Relaxed structures from a DFT study of gaseous ZnCl2(PH3); name: dichloro(phosphine)zinc

They can include metastable forms and fragments. An ion may have rearranged or come apart. Learned potentials proposed many of the starting structures.

The neutral form of ZnCl2(PH3) (2 Cl, 3 H, 1 P and 1 Zn atoms, singlet), relaxed in ωB97X-D3(BJ):
7
pbc="F F F"
Zn -1.415 0.295 0.547
Cl -2.04 -1.669 1.133
Cl -1.863 2.377 0.39
P 0.879 -0.128 -0.346
H 1.779 -0.752 0.533
H 0.963 -1.028 -1.422
H 1.697 0.904 -0.834

The cation of ZnCl2(PH3) (2 Cl, 3 H, 1 P and 1 Zn atoms, charge +1, doublet), relaxed in ωB97X-D3(BJ):
7
pbc="F F F"
Zn -2.214 1.149 -0.531
Cl -1.061 -0.645 -0.872
Cl -3.21 2.9 -0.126
P 1.284 -0.657 0.318
H 1.06 -1.901 0.915
H 1.982 -0.895 -0.87
H 2.16 0.048 1.166

The anion of ZnCl2(PH3) (2 Cl, 3 H, 1 P and 1 Zn atoms, charge -1, doublet), relaxed in ωB97X-D3(BJ):
7
pbc="F F F"
Zn -1.398 -2.307 -1.009
Cl -2.007 -1.504 1.038
Cl 0.492 -1.403 -1.908
P 1.254 1.115 0.524
H 0.751 1.583 -0.71
H 0.145 0.289 0.804
H 0.762 2.227 1.262

The neutral form of ZnCl(PH3) (1 Cl, 3 H, 1 P and 1 Zn atoms, doublet), relaxed in ωB97X-D3(BJ):
6
pbc="F F F"
Zn 1.493 -0.257 -1.52
Cl 0.665 -2.279 -1.197
P -0.182 0.597 0.313
H -1.501 0.206 0.021
H -0.017 -0.129 1.506
H -0.457 1.861 0.876

The cation of ZnCl(PH3) (1 Cl, 3 H, 1 P and 1 Zn atoms, charge +1, singlet), relaxed in ωB97X-D3(BJ):
6
pbc="F F F"
Zn 0.771 -0.582 -1.129
Cl 1.834 -1.386 -2.686
P -0.431 0.326 0.632
H -1.817 0.151 0.52
H -0.101 -0.216 1.881
H -0.255 1.707 0.782

The anion of ZnCl(PH3) (1 Cl, 3 H, 1 P and 1 Zn atoms, charge -1, singlet), relaxed in ωB97X-D3(BJ):
6
pbc="F F F"
Zn 0.738 -1.422 -2.354
Cl 1.503 -1.944 -0.021
P -0.104 0.983 0.894
H -0.052 0.82 -0.506
H -0.8 -0.22 1.128
H -1.284 1.783 0.859
